Relaxed point defects in AgC2N3 (P3121)

Each is one defect in a periodic cell, named by the atoms that it adds and removes. Nearby atoms may have rearranged, and its site needn't be the most stable one. Unless it was free, the lattice is the bulk crystal's, which may come from another functional.

One interstitial P atom (Ag21C42N63P, charge +3), loosely relaxed in r2SCAN+rVV10:
127
Lattice="-8.5366 2.9572 0 -6.8293 -5.9143 0 -1.7073 -2.9572 23.8001" pbc="T T T"
P -11.161 -0.968 1.259
N -11.554 -4.397 1.64
N -8.131 -4.44 1.636
N -2.779 -2.234 1.617
N -6.316 -1.539 1.616
N -12.788 -1.449 1.752
N -8.049 1.378 1.806
N -10.268 -1.546 2.525
C -7.791 -4.663 2.741
C -11.187 -4.634 2.732
C -5.914 -1.753 2.698
C -2.544 -1.877 2.775
C -12.893 -1.731 2.939
C -7.717 1.165 2.912
C -9.498 -1.741 3.411
N -5.362 -2.133 3.804
N -7.313 -5.061 3.859
N -10.672 -4.996 3.852
N -2.082 -1.657 3.871
N -12.812 -2.178 4.075
N -7.302 0.769 4.059
N -8.694 -2.029 4.305
C -7.443 -4.551 5.038
C -10.85 -4.437 5.006
C -5.559 -1.585 4.965
C -2.311 -1.359 5.103
C -12.777 -1.589 5.241
C -7.434 1.381 5.189
C -8.8 -1.559 5.524
N -10.902 -4.014 6.097
N -5.636 -1.208 6.069
N -7.463 -4.221 6.161
N -2.381 -1.126 6.24
N -14.313 -4.098 6.275
N -12.669 -1.154 6.315
N -8.875 -1.152 6.607
Ag -5.689 -0.241 7.905
Ag -10.894 -3.238 8.045
Ag -7.4 -3.409 8.086
Ag -14.347 -3.172 8.141
Ag -4.202 -3.259 8.237
Ag -2.398 -0.629 8.278
Ag -9.014 -0.115 8.394
N -9.32 -4.673 9.431
N -12.674 -4.805 9.498
N -7.473 -1.835 9.531
N -10.969 -1.725 9.556
N -5.83 -4.751 9.73
N -4.109 -1.754 9.736
N -9.326 1.36 9.825
C -12.628 -4.413 10.611
C -9.235 -4.315 10.557
C -7.436 -1.444 10.646
C -10.926 -1.391 10.69
C -5.801 -4.385 10.852
C -4.113 -1.412 10.868
C -7.551 -7.21 10.964
N -12.511 -3.806 11.729
N -9.05 -3.754 11.688
N -10.792 -0.841 11.835
N -7.32 -0.838 11.766
N -5.675 -3.811 11.984
N -4.006 -0.857 12.01
N -7.401 -6.697 12.119
C -9.508 -4.126 12.831
C -12.935 -4.193 12.881
C -7.812 -1.208 12.897
C -11.261 -1.236 12.966
C -6.157 -4.181 13.117
C -4.485 -1.242 13.139
C -7.895 -7.121 13.228
N -9.837 -4.345 13.932
N -13.247 -4.413 13.988
N -8.185 -1.419 13.986
N -11.607 -1.469 14.06
N -6.513 -4.396 14.212
N -4.845 -1.467 14.232
N -8.256 -7.395 14.307
Ag -14.203 -4.941 15.727
Ag -10.754 -4.857 15.675
Ag -9.083 -1.975 15.73
Ag -12.55 -2.001 15.797
Ag -7.5 -4.92 15.925
Ag -5.814 -2.071 15.944
Ag -2.458 -2.047 15.981
N -11.648 -5.393 17.438
N -15.113 -5.425 17.51
N -9.935 -2.454 17.53
N -13.413 -2.507 17.59
N -8.353 -5.471 17.704
N -6.627 -2.573 17.766
N -3.304 -2.53 17.779
C -12.037 -5.665 18.505
C -15.482 -5.604 18.605
C -10.325 -2.604 18.62
C -5.285 -5.665 18.666
C -8.718 -5.646 18.8
C -7.002 -2.723 18.862
C -3.638 -2.745 18.876
N -12.621 -5.968 19.617
N -9.213 0.092 19.747
N -5.877 -5.932 19.782
N -10.903 -2.739 19.765
N -9.29 -5.848 19.939
N -4.158 -2.985 20.035
N -7.572 -2.903 20.006
C -12.083 -6.142 20.75
C -15.489 -5.904 20.889
C -10.405 -3.004 20.897
C -5.381 -5.906 20.954
C -8.744 -5.975 21.084
C -3.538 -3.125 21.134
C -7.044 -2.985 21.159
N -11.774 -6.309 21.882
N -15.155 -5.971 22.022
N -10.161 -3.22 22.041
N -13.622 -2.959 22.102
N -8.437 -6.066 22.225
N -3.156 -3.239 22.249
N -6.762 -3.043 22.311
Ag -11.96 -4.352 22.989
Ag -10.696 -7.004 23.579
Ag -5.298 -4.049 23.59
Ag -8.913 -3.937 23.607
Ag -7.346 -1.012 23.613
Ag -7.315 -7.27 23.656
Ag -10.49 -1.046 23.764

One interstitial P atom (Ag21C42N63P, charge -2, atomic moments summing to 0.8 μB), loosely relaxed in r2SCAN+rVV10:
127
Lattice="-8.5366 2.9572 0 -6.8293 -5.9143 0 -1.7073 -2.9572 23.8001" pbc="T T T"
Ag -9.042 -3.931 0.109
Ag -10.843 -0.765 0.139
Ag -4.075 -0.993 0.182
Ag -5.381 -3.661 0.324
Ag -7.496 -0.872 0.289
Ag -1.057 -0.909 0.304
Ag -12.728 -3.291 0.356
N -6.069 -1.867 1.466
N -7.811 1.298 1.521
N -11.286 -4.571 1.58
N -2.678 -1.626 1.626
N -9.689 -1.597 1.707
N -7.964 -4.517 1.789
N -12.996 -1.74 1.87
C -11.111 -4.795 2.725
C -5.843 -1.841 2.726
C -7.613 1.393 2.686
C -9.552 -1.902 2.833
C -2.829 -1.871 2.846
C -7.635 -4.585 2.914
C -12.779 -1.34 3.05
P -4.435 -2.544 3.642
N -6.686 -1.244 3.666
N -1.852 -1.767 3.854
N -3.984 0.693 3.897
N -7.17 1.485 3.866
N -9.344 -2.397 3.998
N -7.104 -4.754 4.065
N -12.323 -2.107 4.116
C -6.395 -1.206 4.904
C -10.987 -4.682 5.041
C -7.606 1.651 5.036
C -9.425 -1.752 5.102
C -2.211 -1.566 5.053
C -7.494 -4.367 5.214
C -12.545 -1.702 5.301
N -6.293 -1.121 6.092
N -11.063 -4.386 6.18
N -2.433 -1.362 6.21
N -9.481 -1.322 6.194
N -7.83 1.771 6.192
N -7.72 -4.12 6.345
N -12.726 -1.505 6.469
Ag -3.975 -2.618 7.614
Ag -9.222 -5.825 7.742
Ag -9.241 0.125 7.708
Ag -11.07 -3.008 7.767
Ag -14.445 -2.778 7.799
Ag -7.473 -2.549 7.779
Ag -5.981 0.102 7.753
N -12.715 -4.857 9.597
N -9.27 -4.828 9.582
N -11.005 -1.921 9.551
N -4.229 -1.844 9.577
N -9.265 1.066 9.578
N -5.901 -4.803 9.667
N -7.595 -1.831 9.731
C -10.962 -1.485 10.636
C -12.68 -4.442 10.691
C -9.25 -4.424 10.68
C -4.171 -1.462 10.683
C -9.251 1.488 10.669
C -5.866 -4.406 10.767
C -7.556 -1.416 10.823
N -7.45 -6.779 11.805
N -12.551 -3.844 11.825
N -9.151 -3.837 11.825
N -10.835 -0.872 11.765
N -4.03 -0.897 11.835
N -5.743 -3.836 11.919
N -7.437 -0.827 11.966
C -7.855 -7.217 12.939
C -11.254 -1.284 12.905
C -9.575 -4.269 12.955
C -6.184 -4.268 13.042
C -12.973 -4.241 12.969
C -4.451 -1.314 12.971
C -7.859 -1.28 13.088
N -8.154 -7.476 14.043
N -11.562 -1.518 14.012
N -13.282 -4.458 14.079
N -9.889 -4.519 14.057
N -6.508 -4.524 14.142
N -4.755 -1.547 14.08
N -8.17 -1.562 14.183
Ag -12.364 -2.023 15.822
Ag -2.142 -2.05 15.85
Ag -14.102 -4.992 15.879
Ag -10.677 -5.029 15.872
Ag -7.352 -5.04 15.941
Ag -5.564 -2.079 15.886
Ag -9.026 -2.089 15.95
N -14.955 -5.585 17.637
N -11.53 -5.566 17.646
N -13.248 -2.593 17.569
N -3.005 -2.584 17.613
N -8.169 -5.57 17.738
N -9.881 -2.625 17.712
N -6.427 -2.638 17.652
C -15.313 -5.744 18.746
C -11.909 -5.731 18.745
C -3.36 -2.755 18.719
C -13.627 -2.739 18.67
C -10.251 -2.792 18.813
C -6.809 -2.769 18.756
C -8.49 -5.74 18.855
N -5.679 -5.857 19.795
N -3.927 -2.952 19.85
N -12.499 -5.913 19.866
N -10.842 -2.985 19.929
N -7.403 -2.911 19.88
N -9.055 0 19.876
N -9.025 -5.926 20.003
C -13.652 -3.119 20.935
C -11.944 -6.108 21.014
C -6.856 -3.123 21.032
C -3.329 -3.094 20.989
C -8.483 -0.233 21.014
C -8.427 -6.118 21.133
C -10.307 -3.138 21.095
N -13.282 -3.324 22.024
N -14.922 -6.379 22.091
N -11.585 -6.286 22.112
N -6.506 -3.312 22.13
N -2.908 -3.225 22.073
N -8.028 -6.305 22.217
N -9.984 -3.287 22.209

One interstitial P atom (Ag21C42N63P, atomic moments summing to 0.7 μB), loosely relaxed in r2SCAN+rVV10:
127
Lattice="-8.5366 2.9572 0 -6.8293 -5.9143 0 -1.7073 -2.9572 23.8001" pbc="T T T"
Ag -7.667 -0.713 0.278
P -13.161 -1.907 0.551
N -8.25 1.319 1.6
N -6.467 -1.779 1.739
N -9.693 -1.545 1.729
N -8.377 -4.588 1.791
N -3.01 -1.764 1.79
N -4.82 1.065 1.751
N -13.149 -1.928 2.214
C -7.874 1.158 2.707
C -7.965 -4.771 2.874
C -6.118 -1.899 2.859
C -2.672 -1.916 2.9
C -9.487 -1.806 2.857
C -4.455 0.969 2.862
C -12.815 -1.961 3.344
N -7.37 0.801 3.836
N -7.439 -5.13 3.991
N -9.16 -2.24 4.021
N -5.641 -2.21 4.008
N -3.973 0.673 4.016
N -10.759 0.708 4.062
N -12.417 -2.174 4.516
C -7.538 1.344 4.986
C -10.883 -4.626 5.135
C -7.501 -4.512 5.116
C -9.241 -1.608 5.137
C -5.792 -1.576 5.115
C -2.338 -1.593 5.159
C -12.584 -1.486 5.583
N -14.417 -4.191 6.094
N -10.87 -4.213 6.234
N -7.462 -4.078 6.206
N -9.258 -1.182 6.23
N -5.851 -1.124 6.194
N -2.362 -1.132 6.238
N -4.115 -3.948 6.64
Ag -14.395 -3.154 7.868
Ag -5.781 -0.033 7.928
Ag -9.132 -5.927 7.969
Ag -10.795 -3.086 7.957
Ag -7.452 -2.96 7.951
Ag -9.156 -0.05 7.961
Ag -4.023 -2.698 8.24
N -5.748 -4.848 9.501
N -12.556 -4.794 9.622
N -10.859 -1.827 9.6
N -9.1 -4.786 9.691
N -7.436 -1.833 9.688
N -9.11 1.09 9.686
N -3.956 -1.597 9.931
C -5.676 -4.393 10.58
C -12.554 -4.337 10.702
C -10.805 -1.416 10.699
C -9.09 -4.351 10.781
C -7.396 -1.436 10.792
C -9.137 1.512 10.781
C -3.988 -1.207 11.032
N -5.514 -3.751 11.679
N -12.473 -3.687 11.806
N -10.654 -0.82 11.825
N -7.375 -6.739 11.903
N -8.989 -3.722 11.894
N -7.251 -0.858 11.928
N -3.934 -0.624 12.174
C -5.982 -4.092 12.825
C -12.91 -4.089 12.946
C -11.169 -1.174 12.948
C -7.823 -7.138 13.041
C -9.466 -4.07 13.034
C -7.774 -1.203 13.052
C -4.405 -1.09 13.273
N -6.329 -4.268 13.928
N -13.243 -4.322 14.044
N -11.558 -1.367 14.036
N -8.167 -7.36 14.141
N -9.819 -4.247 14.139
N -8.167 -1.384 14.142
N -4.766 -1.39 14.347
Ag -7.252 -4.846 15.644
Ag -14.187 -4.855 15.787
Ag -12.443 -1.911 15.797
Ag -10.844 -4.762 15.854
Ag -2.272 -2.091 15.895
Ag -9.054 -1.973 15.915
Ag -5.746 -2.048 16.02
N -8.303 -5.573 17.237
N -15.176 -5.497 17.473
N -11.835 -5.496 17.512
N -13.397 -2.561 17.49
N -3.223 -2.678 17.652
N -9.943 -2.624 17.666
N -6.651 -2.636 17.752
C -8.738 -5.738 18.315
C -12.14 -5.711 18.625
C -13.775 -2.77 18.581
C -8.699 0.228 18.576
C -7.002 -2.891 18.84
C -10.334 -2.779 18.762
C -3.552 -2.829 18.769
N -9.368 -5.971 19.403
N -5.818 -5.991 19.695
N -9.255 0.022 19.714
N -12.667 -5.97 19.766
N -10.94 -2.964 19.876
N -4.091 -3.014 19.92
N -7.551 -3.192 19.963
C -8.842 -5.929 20.577
C -13.767 -3.107 20.838
C -8.647 -0.331 20.791
C -12.088 -6.109 20.899
C -6.954 -3.272 21.093
C -10.432 -3.08 21.054
C -3.514 -3.113 21.062
N -8.502 -5.897 21.692
N -8.236 -0.686 21.83
N -13.344 -3.167 21.932
N -11.722 -6.239 22.008
N -6.55 -3.335 22.197
N -10.132 -3.186 22.18
N -3.167 -3.227 22.182
Ag -7.209 -1.272 23.639
Ag -7.864 -6.126 23.695
Ag -12.539 -4.242 23.692
Ag -5.404 -4.245 23.704
Ag -10.147 -0.083 23.734
Ag -10.862 -6.946 23.764

One interstitial P atom (Ag21C42N63P, charge +2, atomic moments summing to 0.8 μB), loosely relaxed in r2SCAN+rVV10:
127
Lattice="-8.5366 2.9572 0 -6.8293 -5.9143 0 -1.7073 -2.9572 23.8001" pbc="T T T"
Ag -9.151 -3.83 0.054
Ag -3.906 -1.313 0.142
P -13.658 -2.582 0.755
N -6.144 -1.642 1.531
N -4.572 1.204 1.633
N -7.708 2.043 1.554
N -2.53 -1.562 1.749
N -9.8 -1.543 1.733
N -8.098 -4.39 1.762
N -12.988 -1.731 2.027
C -5.847 -1.823 2.657
C -7.51 1.59 2.657
C -11.044 -4.784 2.756
C -9.367 -1.704 2.817
C -7.721 -4.606 2.853
C -2.352 -1.74 2.903
C -12.677 -1.781 3.185
N -7.244 1.01 3.716
N -5.394 -2.153 3.812
N -10.557 -5.041 3.909
N -8.785 -2.006 3.92
N -7.194 -5.015 3.955
N -10.586 0.845 4.084
N -12.174 -1.932 4.303
C -5.605 -1.538 4.931
C -7.436 1.406 4.946
C -10.753 -4.478 5.051
C -7.317 -4.438 5.109
C -9.031 -1.515 5.088
C -2.2 -1.472 5.194
C -12.43 -1.394 5.453
N -5.714 -1.089 6.005
N -14.324 -4.205 6.066
N -10.843 -4.078 6.147
N -7.337 -4.03 6.205
N -9.157 -1.161 6.195
N -2.278 -1.028 6.272
N -12.548 -0.98 6.531
Ag -5.722 -0.226 7.882
Ag -14.478 -3.486 8.019
Ag -10.791 -3.17 8.014
Ag -7.404 -3.036 8.021
Ag -9.182 -5.941 8.06
Ag -9.172 -0.278 8.063
Ag -4.061 -2.898 8.28
N -5.826 -4.847 9.44
N -12.659 -4.869 9.526
N -10.957 -1.837 9.629
N -9.225 -4.758 9.731
N -7.533 -1.852 9.714
N -9.184 1.075 9.653
N -4.036 -1.657 9.874
C -5.75 -4.44 10.544
C -12.652 -4.447 10.625
C -10.915 -1.47 10.748
C -9.198 -4.359 10.836
C -7.5 -1.49 10.833
C -9.229 1.474 10.761
C -4.075 -1.287 10.986
N -12.577 -3.816 11.736
N -5.579 -3.83 11.655
N -7.493 -6.779 11.879
N -10.78 -0.905 11.889
N -9.084 -3.761 11.961
N -7.371 -0.932 11.978
N -4.032 -0.712 12.129
C -6.052 -4.171 12.799
C -13.002 -4.198 12.887
C -7.909 -7.188 13.024
C -11.285 -1.28 13.011
C -9.55 -4.138 13.095
C -7.878 -1.282 13.107
C -4.487 -1.177 13.234
N -6.398 -4.351 13.902
N -13.32 -4.407 13.995
N -8.227 -7.419 14.129
N -11.664 -1.494 14.099
N -9.885 -4.344 14.2
N -8.255 -1.464 14.203
N -4.83 -1.473 14.315
Ag -7.31 -4.91 15.617
Ag -14.275 -4.884 15.743
Ag -10.981 -4.877 15.842
Ag -2.369 -2.136 15.844
Ag -12.569 -2.027 15.865
Ag -5.836 -2.096 15.985
Ag -9.165 -2.037 15.973
N -8.274 -5.495 17.306
N -15.179 -5.409 17.517
N -11.873 -5.479 17.588
N -3.24 -2.593 17.657
N -13.374 -2.513 17.696
N -6.666 -2.572 17.795
N -9.969 -2.549 17.813
C -8.735 -5.621 18.373
C -15.535 -5.589 18.617
C -12.198 -5.667 18.695
C -5.254 -5.681 18.77
C -3.561 -2.698 18.777
C -6.976 -2.859 18.885
C -10.391 -2.714 18.891
N -9.381 -5.798 19.473
N -9.244 0.179 19.779
N -12.727 -5.869 19.851
N -5.873 -5.887 19.878
N -7.478 -3.198 20.024
N -11.008 -2.927 20.005
N -4.073 -2.81 19.957
C -8.893 -5.75 20.646
C -8.681 -0.344 20.806
C -12.163 -6.053 20.977
C -13.97 -3.232 21.034
C -6.883 -3.257 21.144
C -3.444 -2.874 21.066
C -10.582 -3.014 21.195
N -8.601 -5.697 21.788
N -8.342 -0.839 21.819
N -11.833 -6.214 22.099
N -13.765 -3.498 22.168
N -2.999 -2.909 22.163
N -6.5 -3.309 22.264
N -10.383 -3.104 22.362
Ag -8.136 -7.271 23.124
Ag -7.047 -1.303 23.487
Ag -9.051 -4.16 23.667
Ag -12.555 -4.145 23.756
Ag -11.293 -1.496 23.782

One interstitial Mg atom (Ag21C42MgN63, charge +2), loosely relaxed in r2SCAN+rVV10:
127
Lattice="-8.5366 2.9572 0 -6.8293 -5.9143 0 -1.7073 -2.9572 23.8001" pbc="T T T"
Ag -11.137 -1.414 0.042
Ag -3.19 0.144 -0.001
Ag -9.598 0.915 0.031
Ag -8.838 -3.092 0.082
N -13.22 -1.332 1.309
N -7.864 2.042 1.345
N -7.666 -4.225 1.477
N -2.64 -1.315 1.62
N -6.067 -1.183 1.597
N -11.1 -4.259 1.668
N -9.594 -1.251 1.686
C -12.916 -1.517 2.448
C -7.675 1.671 2.46
C -7.636 -4.476 2.636
C -5.944 -1.494 2.729
C -10.999 -4.554 2.807
C -2.508 -1.586 2.764
C -9.377 -1.512 2.822
N -12.51 -1.906 3.58
N -7.409 1.117 3.573
N -7.529 -4.973 3.789
N -2.305 -2.081 3.919
N -5.723 -2.015 3.866
N -10.805 -5.039 3.968
N -9.045 -1.966 3.968
C -12.625 -1.397 4.763
C -7.489 1.614 4.768
C -7.521 -4.407 4.949
C -5.793 -1.433 5.019
C -10.9 -4.41 5.093
C -2.369 -1.486 5.06
C -9.155 -1.39 5.119
N -14.34 -3.973 5.891
N -12.649 -1.069 5.883
N -7.511 -4.043 6.058
N -5.83 -1.039 6.117
N -10.959 -3.972 6.174
N -2.403 -1.09 6.158
N -9.196 -0.998 6.22
Ag -14.373 -3.187 7.827
Ag -4.147 -3.22 7.785
Ag -7.51 -3.19 7.918
Ag -5.869 -0.122 7.947
Ag -9.232 -6.079 7.962
Ag -11.006 -3.034 7.977
Ag -9.231 -0.068 8.048
N -4.211 -2.105 9.526
N -5.911 -5.101 9.633
N -9.302 -4.926 9.64
N -7.577 -2.025 9.604
N -12.707 -4.962 9.685
N -11.018 -1.969 9.712
N -9.33 0.964 9.813
C -4.172 -1.7 10.628
C -5.902 -4.704 10.74
C -9.274 -4.529 10.744
C -7.54 -1.627 10.708
C -12.682 -4.581 10.794
C -10.989 -1.575 10.815
C -9.319 1.333 10.926
N -4.049 -1.103 11.757
N -7.42 -1.031 11.836
N -5.806 -4.114 11.877
N -12.566 -4.007 11.935
N -9.173 -3.934 11.875
N -10.876 -0.991 11.952
N -7.51 -6.976 12.076
C -4.491 -1.484 12.901
C -6.253 -4.467 13.028
C -9.596 -4.373 13.003
C -7.866 -1.422 12.973
C -13.019 -4.406 13.066
C -11.314 -1.415 13.079
C -7.969 -7.375 13.204
N -4.818 -1.694 14.008
N -9.908 -4.643 14.101
N -6.578 -4.639 14.145
N -8.188 -1.643 14.079
N -13.346 -4.633 14.171
N -11.625 -1.67 14.181
N -1.471 -1.689 14.309
Ag -10.841 -5.191 15.824
Ag -9.146 -2.166 15.799
Ag -5.7 -2.214 15.784
Ag -14.334 -5.156 15.886
Ag -7.512 -5.139 15.946
Ag -12.636 -2.162 15.878
Ag -2.46 -2.196 16.05
N -11.647 -5.608 17.644
N -9.96 -2.62 17.612
N -6.478 -2.625 17.643
N -15.094 -5.591 17.738
N -13.409 -2.63 17.698
N -8.225 -5.553 17.869
N -3.142 -2.62 17.953
C -12.026 -5.794 18.733
C -10.328 -2.843 18.697
C -6.83 -2.796 18.745
C -13.739 -2.808 18.803
C -8.585 0.118 18.841
C -8.517 -5.717 18.991
C -3.409 -2.796 19.077
N -10.874 -3.135 19.831
N -12.582 -6.053 19.87
N -7.364 -3.022 19.898
N -5.713 -6.01 19.964
N -9.09 -0.181 19.994
N -9.009 -5.881 20.176
N -3.844 -3.025 20.274
C -12.051 -5.936 21.022
C -10.328 -3.068 20.977
C -6.816 -2.972 21.046
C -15.426 -5.988 21.149
C -13.674 -2.94 21.094
C -8.457 -6.071 21.304
C -3.222 -2.929 21.375
N -10.003 -3.022 22.111
N -11.739 -5.876 22.156
N -6.493 -2.973 22.186
N -13.317 -2.864 22.222
N -15.178 -5.919 22.308
N -8.137 -6.269 22.434
N -2.798 -2.885 22.487
Ag -8.879 -3.587 23.746
Ag -7.188 -1.112 23.745
Mg -7.998 -8.004 23.791
Ag -6.409 -5.128 23.754

One interstitial Mg atom (Ag21C42MgN63), loosely relaxed in r2SCAN+rVV10:
127
Lattice="-8.5366 2.9572 0 -6.8293 -5.9143 0 -1.7073 -2.9572 23.8001" pbc="T T T"
Ag -4.048 -0.822 0.018
Ag -12.539 -3.961 0.193
N -8.498 -4.512 1.677
N -5.117 -4.476 1.718
N -10.14 -1.471 1.699
N -6.75 -1.32 1.682
N -8.436 1.511 1.712
N -3.253 -1.495 1.804
N -4.913 1.355 1.974
C -8.206 -4.753 2.781
C -9.686 -1.712 2.751
C -6.399 -1.357 2.794
C -8.11 1.341 2.824
C -5.022 -4.352 2.873
C -3.118 -1.795 2.927
C -11.263 -4.737 3.041
N -9.089 -2.1 3.818
N -7.79 -5.163 3.935
N -5.93 -1.61 3.974
N -7.688 0.977 3.979
N -10.688 -5.061 4.135
N -3.076 -2.329 4.116
Mg -4.971 -3.363 4.745
C -7.43 -4.405 4.881
N -11.782 -3.211 4.99
C -9.127 -1.542 4.975
C -5.965 -0.89 5.056
C -7.771 1.606 5.095
C -10.812 -4.216 5.23
C -2.579 -1.758 5.178
N -6.906 -3.783 5.748
C -12.088 -2.261 5.708
N -9.057 -1.157 6.079
N -14.619 -3.89 6.187
N -5.876 -0.551 6.172
N -10.173 -4.328 6.327
N -2.225 -1.46 6.252
N -12.522 -1.274 6.268
Ag -9.043 -5.744 7.674
Ag -7.288 -3.074 7.716
Ag -9.072 -0.149 7.883
Ag -5.548 0.427 7.939
Ag -10.456 -3.086 7.977
Ag -14.425 -3.005 8.019
Ag -3.815 -3.224 8.093
N -7.262 -2.044 9.507
N -8.95 0.906 9.65
N -8.768 -5.062 9.658
N -5.521 -4.916 9.729
N -10.663 -1.972 9.689
N -3.872 -1.901 9.674
N -12.326 -4.799 9.852
C -7.23 -1.615 10.598
C -8.83 -4.585 10.726
C -8.918 1.333 10.741
C -5.511 -4.47 10.812
C -10.647 -1.553 10.785
C -3.827 -1.487 10.769
C -12.352 -4.408 10.953
N -7.107 -1.009 11.725
N -8.791 -3.933 11.836
N -15.601 -3.98 11.868
N -5.395 -3.849 11.93
N -10.55 -0.935 11.905
N -3.692 -0.898 11.905
N -12.279 -3.845 12.106
C -7.595 -1.352 12.861
C -7.598 -7.255 12.99
C -9.286 -4.281 12.966
C -5.889 -4.237 13.05
C -11.029 -1.291 13.04
C -4.209 -1.265 13.021
C -12.799 -4.266 13.2
N -7.954 -1.527 13.963
N -7.993 -7.416 14.082
N -6.257 -4.47 14.137
N -9.658 -4.446 14.067
N -11.375 -1.475 14.146
N -4.588 -1.471 14.112
N -13.187 -4.522 14.278
Ag -8.932 -1.957 15.72
Ag -10.685 -4.941 15.772
Ag -7.336 -4.939 15.818
Ag -12.435 -1.984 15.835
Ag -5.623 -1.968 15.821
Ag -2.149 -1.978 15.816
Ag -14.266 -5.046 15.959
N -11.695 -5.419 17.501
N -13.445 -2.507 17.545
N -9.934 -2.431 17.46
N -8.31 -5.4 17.559
N -6.556 -2.474 17.583
N -3.124 -2.47 17.555
N -15.175 -5.464 17.755
C -10.358 -2.614 18.537
C -12.087 -5.566 18.597
C -8.716 -5.592 18.64
C -5.306 -5.602 18.639
C -3.546 -2.639 18.635
C -6.947 -2.635 18.676
C -15.516 -5.656 18.859
N -10.984 -2.803 19.644
N -12.686 -5.704 19.725
N -4.168 -2.803 19.749
N -9.328 -5.79 19.753
N -5.907 -5.731 19.767
N -7.541 -2.79 19.806
N -9.235 0.067 20.006
C -10.453 -3.049 20.787
C -12.152 -5.988 20.855
C -8.786 -6.032 20.89
C -13.904 -3.064 20.894
C -6.995 -3.071 20.933
C -3.638 -3.09 20.881
C -8.662 -0.186 21.126
N -10.125 -3.272 21.889
N -11.823 -6.229 21.952
N -8.449 -6.243 21.992
N -13.572 -3.315 21.989
N -6.657 -3.321 22.028
N -3.316 -3.343 21.978
N -15.132 -6.313 22.225
Ag -7.539 -6.992 23.663
Ag -11.094 -6.861 23.744
Ag -12.697 -3.889 23.734
Ag -9.257 -3.812 23.657
Ag -10.99 -0.981 23.722

One interstitial Mg atom (Ag21C42MgN63, charge +1, atomic moments summing to 0.6 μB), loosely relaxed in r2SCAN+rVV10:
127
Lattice="-8.5366 2.9572 0 -6.8293 -5.9143 0 -1.7073 -2.9572 23.8001" pbc="T T T"
Mg -6.322 -5.058 0.01
Ag -4.912 -2.127 0.034
Ag -10.946 -1.188 0.027
Ag -8.984 -3.127 0.051
Ag -9.491 1.026 0.1
N -4.806 -4.234 1.345
N -7.832 -4.305 1.413
N -7.858 2.105 1.432
N -6.319 -1.336 1.647
N -2.761 -1.288 1.647
N -11.402 -4.54 1.774
N -10.149 -1.762 1.963
C -13.073 -1.497 2.48
C -7.702 1.701 2.538
C -7.794 -4.548 2.575
C -6.125 -1.571 2.788
C -2.624 -1.611 2.774
C -11.201 -4.719 2.916
C -9.67 -1.803 3.036
N -12.745 -1.936 3.626
N -7.706 -5.023 3.742
N -7.515 1.103 3.654
N -2.411 -2.14 3.92
N -5.83 -2.014 3.946
N -10.911 -5.095 4.104
N -9.059 -2.029 4.142
C -12.762 -1.406 4.799
C -7.547 1.612 4.842
C -7.62 -4.46 4.901
C -2.44 -1.546 5.061
C -5.898 -1.423 5.087
C -10.982 -4.415 5.193
C -9.197 -1.412 5.258
N -12.723 -1.073 5.92
N -7.546 -4.108 6.011
N -14.373 -3.957 5.962
N -2.438 -1.142 6.158
N -5.905 -1.025 6.188
N -11.001 -3.932 6.259
N -9.229 -0.97 6.343
Ag -7.482 -3.161 7.832
Ag -4.156 -3.15 7.778
Ag -9.212 -6.038 7.912
Ag -14.368 -3.101 7.858
Ag -11.006 -2.905 8.02
Ag -5.873 0.009 7.962
Ag -9.234 0.069 8.101
N -7.501 -1.982 9.519
N -4.161 -2.028 9.502
N -9.239 -4.858 9.571
N -5.858 -5.034 9.661
N -12.628 -4.854 9.715
N -10.962 -1.875 9.776
N -9.29 1.063 9.877
C -7.462 -1.565 10.615
C -4.098 -1.596 10.591
C -9.21 -4.442 10.667
C -5.854 -4.618 10.76
C -12.627 -4.479 10.825
C -10.957 -1.48 10.878
C -9.268 1.431 10.988
N -7.337 -0.952 11.734
N -3.949 -0.983 11.71
N -9.106 -3.832 11.789
N -5.761 -4.016 11.892
N -12.53 -3.913 11.973
N -10.862 -0.898 12.019
N -7.44 -6.888 12.141
C -4.411 -1.357 12.849
C -9.533 -4.262 12.92
C -7.791 -1.326 12.873
C -6.211 -4.372 13.042
C -12.991 -4.325 13.097
C -11.319 -1.322 13.139
C -7.926 -7.285 13.259
N -4.759 -1.565 13.948
N -9.853 -4.516 14.017
N -8.123 -1.525 13.979
N -13.33 -4.565 14.194
N -6.547 -4.55 14.154
N -11.653 -1.574 14.233
N -8.282 -7.513 14.354
Ag -10.714 -5.148 15.743
Ag -9.039 -2.107 15.694
Ag -5.613 -2.145 15.71
Ag -14.267 -5.15 15.923
Ag -7.428 -5.105 15.96
Ag -12.604 -2.119 15.955
Ag -2.377 -2.179 16.092
N -9.936 -2.666 17.43
N -11.551 -5.682 17.513
N -6.412 -2.671 17.517
N -15.035 -5.637 17.764
N -8.167 -5.621 17.842
N -13.387 -2.671 17.756
N -3.064 -2.701 17.957
C -10.274 -2.91 18.524
C -11.921 -5.889 18.603
C -6.691 -2.895 18.633
C -13.687 -2.933 18.855
C -8.498 0.034 18.868
C -8.48 -5.799 18.957
C -3.329 -2.923 19.073
N -12.459 -6.215 19.727
N -10.774 -3.206 19.675
N -7.13 -3.239 19.792
N -14.171 -3.313 19.987
N -8.96 -0.33 20.018
N -9.001 -6.016 20.118
N -3.751 -3.218 20.257
C -10.079 -3.143 20.76
C -12.016 -5.971 20.902
C -6.652 -2.958 20.946
C -15.374 -6.027 21.193
C -13.801 -3.014 21.168
C -8.508 -6.138 21.284
C -3.169 -3.051 21.376
N -9.536 -3.1 21.8
N -11.77 -5.823 22.042
N -6.339 -2.776 22.068
N -13.608 -2.835 22.324
N -8.242 -6.306 22.43
N -15.166 -5.884 22.353
N -2.768 -2.956 22.492
Ag -13.969 -6.966 23.744
Ag -9.119 -3.653 23.779
Ag -4.925 -2.879 23.779
